Relaxed point defects in MgLi2SnSe4 (P21)

Each is one defect in a periodic cell, named by the atoms that it adds and removes. Nearby atoms may have rearranged, and its site needn't be the most stable one. Unless it was free, the lattice is the bulk crystal's, which may come from another functional.

Mg in place of one Se atom (Li12Mg7Se23Sn6, charge +3, atomic moments summing to 0.6 μB), loosely relaxed in r2SCAN+rVV10:
48
Lattice="7.1724 -6.7691 0.0155 -0.0404 -6.7691 8.4071 -7.132 -6.7691 -8.4226" pbc="T T T"
Se -1.457 -10.872 -6.265
Se -6.047 -7.323 -6.261
Sn -1.312 -13.405 -6.191
Li -4.805 -8.124 -4.309
Se -2.469 -14.253 -4.174
Se -4.764 -10.722 -4.226
Li -2.336 -9.95 -4.104
Se -2.41 -7.343 -4.126
Li -0.573 -6.734 -2.39
Se -1.029 -11.006 -2.281
Li -1.102 -13.528 -2.16
Sn -6.041 -10.129 -2.162
Se -1.215 -4.188 -2.179
Se 1.673 -7.734 -2.128
Mg -3.431 -6.003 -2.138
Se 1.342 -14.31 -2.005
Sn 0.658 -9.701 -0.866
Mg -2.466 -10.357 -0.284
Se 2.641 -11.325 -0.216
Se -2.345 -7.622 -0.226
Mg -2.385 -16.88 -0.094
Mg -4.997 -13.582 -0.074
Se -2.471 -14.276 -0.035
Se -4.908 -10.965 -0.011
Mg 4.883 -10.006 -0.02
Se 4.793 -7.449 0.026
Mg 2.383 -6.555 0.005
Se 2.275 -3.987 0.032
Mg 2.273 -13.902 0.366
Se -1.077 -10.97 1.823
Se 1.161 -7.604 2.001
Sn -1.214 -6.69 2.002
Li 0.893 -17.106 2.06
Sn -1.303 -13.473 2.077
Se -1.29 -4.17 2.084
Li 1.004 -3.169 2.12
Li 1.361 -10.192 2.242
Se 0.959 -14.579 2.373
Se 4.647 -14.407 3.905
Li -1.814 -9.963 3.984
Li 2.362 -13.451 4.107
Li 2.323 -6.565 4.115
Li 4.755 -9.981 4.179
Se 2.447 -11.004 4.309
Li 5.814 -13.53 6.088
Se 5.896 -10.934 6.222
Sn 1.196 -10.046 6.211
Se 1.075 -7.528 6.159

Sn in place of one Se atom (Li12Mg6Se23Sn7, charge -2), loosely relaxed in r2SCAN+rVV10:
48
Lattice="7.1724 -6.7691 0.0155 -0.0404 -6.7691 8.4071 -7.132 -6.7691 -8.4226" pbc="T T T"
Se -1.213 -11.007 -6.273
Se -5.934 -7.705 -6.313
Sn -1.133 -13.567 -6.186
Se -2.276 -7.672 -4.342
Li -4.672 -6.966 -4.281
Se 2.373 -11.283 -4.167
Se -4.712 -11.044 -4.163
Se -2.285 -14.365 -4.127
Li -2.31 -10.205 -4.149
Li -1.089 -6.642 -2.393
Sn 1.67 -7.328 -2.32
Se 1.293 -14.482 -2.212
Li -1.02 -13.566 -2.156
Sn 1.287 -10.063 -2.22
Se -1.089 -11.105 -2.141
Sn -5.918 -10.232 -2.149
Se -1.207 -4.119 -2.126
Se -2.226 -7.623 -0.307
Mg 2.513 -13.647 -0.152
Se -2.362 -14.337 -0.083
Mg -2.251 -10.163 -0.125
Mg -2.286 -16.945 -0.028
Mg -4.85 -13.584 0.011
Se 2.367 -11.107 -0.002
Se -4.752 -10.987 0.036
Mg 4.756 -10.176 0.066
Se 2.382 -4.019 0.075
Se 4.728 -7.552 0.16
Mg 2.32 -6.638 0.252
Se 1.164 -14.464 1.896
Sn -1.18 -13.5 2.061
Se -1.26 -10.949 2.131
Li 1.19 -10.06 2.074
Se -1.318 -4.29 2.118
Se 1.236 -7.568 2.25
Li 1.158 -17.024 2.274
Sn -1.393 -6.989 2.316
Li 1.024 -3.483 2.257
Li 2.196 -13.095 3.648
Li -2.66 -10.071 4.232
Li 4.875 -10.095 4.21
Se 2.421 -10.719 4.255
Li 2.442 -6.819 4.265
Se 3.931 -14.399 4.762
Li 5.749 -13.661 6.338
Se 5.99 -11.075 6.307
Sn 1.145 -10.074 6.291
Se 1.082 -7.524 6.318

Sn in place of one Se atom (Li12Mg6Se23Sn7, charge -1, atomic moments summing to 0.5 μB), loosely relaxed in r2SCAN+rVV10:
48
Lattice="7.1724 -6.7691 0.0155 -0.0404 -6.7691 8.4071 -7.132 -6.7691 -8.4226" pbc="T T T"
Se -5.969 -7.693 -6.298
Se -1.189 -10.959 -6.241
Sn -1.133 -13.502 -6.104
Se -2.169 -7.658 -4.252
Li -4.62 -6.995 -4.266
Se 2.351 -11.301 -4.238
Se -4.752 -11.036 -4.221
Se -2.388 -14.353 -4.141
Li -2.358 -10.197 -4.143
Sn 1.207 -10.174 -2.287
Sn 1.675 -7.395 -2.331
Li -1.141 -6.585 -2.268
Se 1.252 -14.477 -2.227
Se -1.15 -11.179 -2.165
Sn -5.933 -10.232 -2.185
Li -1.1 -13.65 -2.135
Se -1.162 -4.115 -2.126
Se -2.274 -7.67 -0.331
Mg 2.473 -13.625 -0.183
Se 2.373 -11.057 -0.081
Mg -2.281 -10.221 -0.135
Mg -2.261 -16.948 -0.011
Se -2.341 -14.346 0.019
Mg -4.842 -13.591 0.029
Se -4.781 -10.998 0
Mg 4.76 -10.095 0.003
Se 2.385 -3.989 0.068
Se 4.758 -7.48 0.216
Mg 2.344 -6.551 0.322
Se 1.267 -14.38 1.986
Li 1.164 -10.121 2.041
Sn -1.118 -13.479 2.126
Se -1.272 -10.94 2.131
Se 1.039 -7.607 2.136
Se -1.374 -4.267 2.062
Li 1.187 -16.966 2.214
Sn -1.528 -6.939 2.214
Li 0.964 -3.463 2.23
Li 2.786 -13.12 3.543
Se 2.417 -10.771 4.218
Li -2.662 -10.163 4.249
Li 4.855 -10.078 4.177
Li 2.329 -6.812 4.151
Se 3.968 -14.58 5.132
Se 5.965 -11.045 6.284
Sn 1.175 -10.07 6.262
Se 1.145 -7.531 6.292
Li 5.857 -13.581 6.451

Sn in place of one Se atom (Li12Mg6Se23Sn7, charge -3, atomic moments summing to 0.7 μB), loosely relaxed in r2SCAN+rVV10:
48
Lattice="7.1724 -6.7691 0.0155 -0.0404 -6.7691 8.4071 -7.132 -6.7691 -8.4226" pbc="T T T"
Se -5.951 -7.78 -6.328
Sn -1.12 -13.593 -6.162
Se -1.195 -11.051 -6.247
Se -2.277 -7.713 -4.496
Li -4.636 -6.99 -4.311
Se -2.27 -14.413 -4.116
Se 2.359 -11.293 -4.12
Se -4.72 -11.04 -4.14
Li -2.305 -10.192 -4.115
Li -1.222 -6.602 -2.573
Sn 1.548 -7.281 -2.386
Se 1.306 -14.472 -2.226
Sn 1.223 -10.031 -2.215
Li -1.041 -13.602 -2.122
Se -1.129 -11.125 -2.083
Sn -5.915 -10.224 -2.119
Se -1.217 -4.104 -2.125
Se -2.21 -7.524 -0.425
Mg 2.521 -13.607 -0.157
Se -2.365 -14.402 -0.136
Mg -2.285 -10.051 -0.108
Mg -2.292 -16.934 0.009
Mg -4.798 -13.657 0.001
Se 2.32 -11.052 0.013
Se -4.734 -11.043 0.026
Mg 4.769 -10.261 0.112
Se 2.381 -4.07 0.054
Se 4.773 -7.624 0.198
Mg 2.345 -6.704 0.173
Se 1.35 -14.553 1.867
Sn -1.038 -13.315 2.005
Li 1.133 -9.934 2.084
Se -1.353 -10.427 2.215
Sn -1.419 -7.239 2.246
Se -1.408 -4.43 2.176
Li 0.951 -3.622 2.248
Li 1.216 -17.038 2.262
Se 1.257 -7.445 2.252
Li 2.4 -13.136 3.552
Se 2.381 -10.729 4.215
Li 4.854 -10.163 4.239
Li -2.749 -9.959 4.289
Li 2.474 -6.806 4.3
Se 3.942 -14.358 4.982
Sn 1.141 -10.108 6.277
Se 1.089 -7.56 6.31
Li 5.809 -13.64 6.44
Se 6.002 -11.09 6.352

Sn in place of one Li atom (Li11Mg6Se24Sn7, charge +3), loosely relaxed in r2SCAN+rVV10:
48
Lattice="7.1724 -6.7691 0.0155 -0.0404 -6.7691 8.4071 -7.132 -6.7691 -8.4226" pbc="T T T"
Se -1.217 -10.95 -6.27
Se -5.982 -7.623 -6.279
Sn -1.343 -13.461 -6.206
Se -2.407 -14.381 -4.196
Se -4.704 -10.975 -4.234
Se 2.443 -10.964 -4.154
Li -2.368 -10.197 -4.186
Se -2.34 -7.598 -4.242
Sn -4.743 -6.745 -4.212
Li -1.199 -13.525 -2.207
Sn -5.972 -10.327 -2.23
Se 1.347 -7.638 -2.19
Se 1.253 -14.399 -2.106
Se -1.151 -11.014 -2.149
Li -1.02 -6.734 -2.07
Se -1.147 -4.238 -2.105
Sn 1.186 -10.129 -1.993
Mg -2.344 -17.013 -0.053
Mg -4.78 -13.524 -0.057
Mg -2.334 -10.121 -0.074
Se -2.341 -7.553 -0.051
Se -2.359 -14.389 -0.049
Se -4.795 -10.939 -0.032
Mg 4.888 -10.151 0.004
Se 4.839 -7.544 0.014
Mg 2.328 -6.78 0.029
Se 2.359 -4.181 0.023
Mg 2.42 -13.523 0.124
Se 2.393 -10.951 0.078
Sn -1.189 -13.452 2.001
Li 1.1 -16.957 2.067
Se 1.125 -14.42 2.143
Se -1.323 -10.961 2.1
Se 1.153 -7.611 2.119
Li 1.102 -10.142 2.249
Sn -1.217 -6.749 2.157
Se -1.301 -4.215 2.154
Li 1.097 -3.559 2.168
Se 4.684 -14.422 4.112
Li 2.398 -13.447 4.144
Li 4.712 -10.125 4.196
Li 2.327 -6.769 4.2
Se 2.373 -10.975 4.253
Li -2.259 -10.115 4.255
Li 5.96 -13.6 6.161
Se 5.939 -11.017 6.236
Sn 1.191 -10.131 6.257
Se 1.186 -7.592 6.316

Sn in place of one Li atom (Li11Mg6Se24Sn7, charge +1), relaxed in r2SCAN+rVV10:
48
Lattice="7.1724 -6.7691 0.0155 -0.0404 -6.7691 8.4071 -7.132 -6.7691 -8.4226" pbc="T T T"
Se -1.218 -10.956 -6.21
Se -5.978 -7.621 -6.212
Sn -1.149 -13.475 -5.986
Se -4.698 -10.949 -4.178
Li -2.351 -10.008 -4.16
Se -2.309 -7.509 -4.223
Li -4.715 -6.787 -4.166
Se -2.446 -14.382 -4.076
Se 2.4 -11.041 -4.131
Li -0.992 -6.576 -2.32
Se -1.149 -11.01 -2.167
Sn -5.894 -10.156 -2.156
Se -1.144 -3.94 -2.152
Se 1.193 -14.402 -2.125
Li -1.172 -13.548 -2.076
Sn 1.218 -10.136 -2.149
Se 1.366 -7.588 -2.098
Se -2.334 -7.504 -0.301
Mg -2.308 -10.116 -0.104
Mg -2.313 -17.035 0.006
Se -2.412 -14.435 -0.008
Mg 2.338 -13.571 -0.019
Se 2.359 -10.963 0.02
Se -4.781 -10.913 0.04
Mg 4.801 -10.167 0.055
Mg 2.259 -6.806 0.126
Se 2.366 -4.208 0.064
Mg -4.81 -13.493 0.159
Se 4.722 -7.575 0.349
Sn -1.276 -6.751 1.91
Se -1.271 -11.012 2.027
Se 1.169 -14.37 2.097
Sn -1.218 -13.55 2.092
Se -1.257 -4.235 2.132
Li 1.143 -16.911 2.243
Li 1.103 -10.231 2.181
Se 1.063 -7.662 2.186
Li 1.124 -3.392 2.223
Se 4.431 -14.531 3.667
Li -2.457 -10.259 4.067
Li 2.393 -6.657 4.099
Li 2.219 -13.446 4.156
Se 2.417 -10.976 4.25
Li 4.781 -10.127 4.244
Sn 5.859 -13.978 6.119
Se 6.015 -11.116 6.3
Sn 1.293 -10.131 6.284
Se 1.493 -7.564 6.299

Mg in place of one Li atom (Li23Mg13Se48Sn12, charge +1), relaxed in r2SCAN+rVV10:
96
Lattice="7.2129 -6.7691 -8.3917 7.2129 6.7691 -8.3917 14.3044 -6.7691 8.4381" pbc="T T T"
Se 15.567 -0.861 -14.671
Sn 13.137 0.035 -14.63
Li 12.004 -3.37 -12.575
Se 11.993 -0.853 -12.618
Li 19.212 -3.396 -12.542
Li 13.214 -0.02 -10.568
Se 13.223 -4.238 -10.503
Se 20.418 -4.239 -10.482
Sn 15.616 -3.433 -10.513
Se 15.625 -0.843 -10.458
Se 9.585 -4.187 -8.365
Mg 12.042 -3.394 -8.405
Mg 19.253 -3.406 -8.385
Se 12.007 -0.8 -8.39
Se 19.187 -0.806 -8.38
Mg 9.528 -0.02 -8.354
Se 9.583 2.58 -8.367
Mg 12.047 3.342 -8.407
Mg 16.735 -6.8 -8.33
Mg 23.877 -6.791 -8.326
Se 16.76 -4.188 -8.336
Se 23.937 -4.192 -8.324
Mg 16.741 -0.014 -8.292
Sn 13.178 -6.735 -6.271
Se 5.946 -4.207 -6.263
Se 5.937 2.551 -6.264
Se 13.118 2.552 -6.255
Se 15.537 -7.629 -6.231
Se 22.714 -7.628 -6.228
Sn 20.335 -6.756 -6.201
Se 13.105 -4.209 -6.244
Se 20.285 -4.218 -6.227
Li 8.335 -3.388 -6.217
Se 15.528 -0.856 -6.236
Se 8.365 -0.842 -6.249
Sn 5.977 0.013 -6.243
Sn 13.149 0.012 -6.217
Li 8.334 3.327 -6.197
Li 15.516 -3.411 -6.148
Li 22.686 -3.414 -6.148
Se 12 -7.628 -4.21
Se 19.126 -7.62 -4.209
Mg 9.596 -6.762 -4.187
Li 16.771 -6.744 -4.169
Li 23.922 -6.75 -4.166
Li 4.786 -3.348 -4.185
Se 4.778 -0.839 -4.238
Se 11.945 -0.837 -4.213
Se 19.121 -0.849 -4.21
Li 9.589 0.044 -4.205
Li 16.76 0.023 -4.176
Li 19.147 -10.132 -4.139
Se 9.602 -4.201 -4.142
Se 16.78 -4.233 -4.116
Se 23.954 -4.236 -4.104
Li 19.145 -3.363 -4.142
Li 12 -3.345 -4.143
Se 9.615 2.571 -4.142
Li 20.39 -6.799 -2.165
Li 6.044 -0.032 -2.202
Li 13.225 -0.028 -2.17
Li 20.389 -0.026 -2.173
Se 20.366 -11.009 -2.077
Sn 15.588 -10.147 -2.11
Sn 22.742 -10.137 -2.109
Se 15.627 -7.609 -2.092
Se 22.793 -7.602 -2.074
Li 13.246 -6.787 -2.131
Se 6.013 -4.238 -2.129
Se 13.199 -4.239 -2.094
Se 20.366 -4.241 -2.083
Sn 8.381 -3.369 -2.081
Sn 15.583 -3.373 -2.113
Sn 22.745 -3.379 -2.107
Se 8.455 -0.836 -2.112
Se 15.621 -0.837 -2.093
Mg 19.187 -10.164 0.007
Se 19.146 -7.566 0.022
Mg 12.051 -3.392 0.004
Mg 19.187 -3.421 0.013
Se 4.801 -0.817 -0.011
Se 11.982 -0.799 0.01
Se 19.155 -0.806 0.022
Mg 2.339 -0.002 -0.004
Mg 16.67 -6.788 0.07
Se 9.565 -4.185 0.05
Se 16.715 -4.187 0.064
Se 15.498 -7.626 2.164
Sn 13.123 -6.757 2.192
Se 13.07 -4.219 2.164
Li 8.307 -3.424 2.239
Li 15.472 -3.415 2.246
Li 16.713 -6.748 4.224
Se 9.571 -4.233 4.278
Se 16.738 -4.234 4.293
Se 15.573 -7.608 6.315

Li in place of one Mg atom (Li25Mg11Se48Sn12, charge -1), relaxed in r2SCAN+rVV10:
96
Lattice="7.2129 -6.7691 -8.3917 7.2129 6.7691 -8.3917 14.3044 -6.7691 8.4381" pbc="T T T"
Se 15.6 -0.837 -14.693
Sn 13.248 -0.002 -14.621
Li 12.002 -3.348 -12.571
Li 19.179 -3.341 -12.565
Se 11.976 -0.832 -12.64
Li 13.252 -0.023 -10.602
Se 13.233 -4.228 -10.506
Se 20.404 -4.225 -10.497
Sn 15.606 -3.359 -10.538
Se 15.664 -0.819 -10.504
Li 9.535 -6.761 -8.35
Se 9.588 -4.192 -8.362
Se 16.757 -4.181 -8.36
Mg 12.018 -3.418 -8.407
Mg 19.225 -3.398 -8.398
Se 12.016 -0.801 -8.409
Se 19.187 -0.795 -8.384
Mg 9.531 -0.023 -8.378
Se 9.583 2.566 -8.376
Mg 12.032 3.417 -8.407
Mg 16.694 -6.786 -8.334
Mg 23.902 -6.783 -8.324
Se 23.931 -4.175 -8.336
Mg 16.708 -0.015 -8.344
Sn 13.124 -6.776 -6.28
Se 5.926 -4.219 -6.261
Se 13.116 -4.226 -6.262
Se 8.361 -0.852 -6.267
Se 5.943 2.561 -6.268
Se 13.114 2.558 -6.258
Se 15.535 -7.604 -6.234
Se 22.704 -7.61 -6.235
Sn 20.325 -6.749 -6.212
Se 20.283 -4.207 -6.238
Li 8.337 -3.424 -6.212
Li 15.505 -3.409 -6.176
Se 15.534 -0.843 -6.243
Sn 5.984 0.022 -6.238
Sn 13.146 0.021 -6.243
Li 8.348 3.398 -6.2
Li 22.692 -3.404 -6.139
Se 11.959 -7.595 -4.228
Se 19.121 -7.604 -4.211
Li 9.572 -6.753 -4.238
Li 16.754 -6.735 -4.184
Li 23.926 -6.733 -4.165
Li 4.789 -3.356 -4.176
Li 11.969 -3.362 -4.181
Se 4.776 -0.832 -4.239
Se 11.956 -0.838 -4.23
Se 19.127 -0.831 -4.201
Li 9.583 0.028 -4.208
Li 16.758 0.03 -4.182
Li 19.148 -10.124 -4.142
Se 9.597 -4.224 -4.135
Se 16.778 -4.215 -4.123
Se 23.943 -4.225 -4.098
Li 19.154 -3.353 -4.132
Se 9.602 2.545 -4.14
Li 13.213 -6.787 -2.186
Li 20.389 -6.784 -2.159
Li 6.028 -0.028 -2.168
Li 13.21 -0.018 -2.181
Se 20.376 -10.993 -2.094
Sn 15.577 -10.135 -2.115
Sn 22.777 -10.143 -2.064
Se 15.617 -7.595 -2.09
Se 22.777 -7.597 -2.092
Se 6.012 -4.231 -2.103
Se 13.194 -4.223 -2.104
Se 20.376 -4.231 -2.081
Sn 8.387 -3.363 -2.142
Sn 15.58 -3.366 -2.116
Sn 22.753 -3.306 -2.103
Se 8.448 -0.823 -2.113
Se 15.612 -0.824 -2.09
Li 20.431 -0.026 -2.147
Mg 19.214 -10.182 0.01
Se 19.143 -7.573 0.023
Se 9.543 -4.181 0.035
Mg 12.013 -3.398 -0.006
Mg 19.21 -3.382 0.004
Se 4.76 -0.786 -0.024
Se 11.964 -0.794 0.004
Se 19.141 -0.79 0.026
Mg 16.68 -6.783 0.068
Se 16.723 -4.178 0.058
Se 15.5 -7.61 2.164
Sn 13.119 -6.751 2.188
Se 13.07 -4.21 2.151
Li 8.298 -3.391 2.217
Li 15.475 -3.403 2.245
Li 16.702 -6.742 4.261
Se 9.56 -4.219 4.267
Se 16.726 -4.218 4.285
Se 15.608 -7.575 6.359
